Relaxed structures: Mo0.75W0.25S2 on InSe

In the stack, the two sheets are strained by up to about 3% to share a cell.

The stack (In18Mo12S32Se18W4), relaxed in r2SCAN+rVV10:
84
Lattice="12.3714 0 0 -6.1857 10.7139 0 0 0 25.8796" pbc="T T F"
Se 4.122 2.38 7.048
Se 8.246 2.379 7.045
Se -2.063 5.952 7.046
Se 2.061 5.952 7.048
Se 6.184 5.952 7.045
Se -0.001 9.523 7.048
Se -0.001 2.381 7.051
Se -4.125 9.523 7.052
Se 4.121 9.521 7.051
In 4.123 0 8.262
In 8.246 0.001 8.263
In 12.37 -0.001 8.268
In 2.061 3.571 8.263
In 6.186 3.571 8.261
In 10.304 3.571 8.264
In -0.002 7.142 8.265
In 4.123 7.141 8.264
In 8.244 7.138 8.263
In 4.13 0 11.063
In 8.245 0 11.066
In 2.066 3.577 11.064
In 6.187 3.572 11.057
In 10.301 3.574 11.064
In -0.002 7.142 11.069
In 4.123 7.138 11.066
In 8.246 7.133 11.064
In 6.179 10.71 11.072
Se -0.006 2.388 12.27
Se 4.131 2.385 12.278
Se 8.243 2.382 12.288
Se -2.065 5.95 12.29
Se 6.185 5.948 12.288
Se 2.062 5.955 12.292
Se -4.121 9.515 12.27
Se 0.003 9.523 12.291
Se 4.115 9.518 12.283
S 6.49 1.954 15.728
S 9.599 1.954 15.737
S -1.233 4.627 15.734
S 1.857 4.623 15.74
S 4.946 4.63 15.729
S 8.044 4.635 15.722
S -2.788 7.321 15.734
S 0.307 7.312 15.728
S 3.408 7.315 15.73
S 6.5 7.323 15.737
S -1.248 9.996 15.739
S 1.861 9.994 15.73
S 0.317 1.948 15.764
S 3.395 1.95 15.755
S -4.332 10.001 15.765
S 4.963 9.998 15.753
Mo 3.407 0.168 17.342
Mo 6.492 0.168 17.317
Mo 9.594 0.169 17.325
W -1.234 2.849 17.331
W 4.949 2.849 17.323
Mo 1.858 2.853 17.341
Mo 8.043 2.853 17.312
Mo -2.785 5.526 17.314
Mo 0.315 5.525 17.319
Mo 3.4 5.526 17.318
Mo 6.5 5.526 17.312
W -4.328 8.207 17.331
Mo -1.236 8.211 17.319
W 1.857 8.206 17.313
Mo 4.951 8.211 17.326
Mo 0.308 0.168 17.351
S 0.308 1.962 18.928
S 3.41 1.96 18.922
S 6.5 1.957 18.902
S 9.585 1.959 18.908
S -1.237 4.64 18.906
S 1.858 4.643 18.912
S 4.952 4.638 18.902
S 8.043 4.635 18.897
S -2.778 7.309 18.907
S 0.313 7.315 18.902
S 3.401 7.313 18.903
S 6.496 7.307 18.908
S -4.325 9.985 18.929
S -1.227 9.988 18.912
S 1.856 9.99 18.903
S 4.943 9.987 18.921
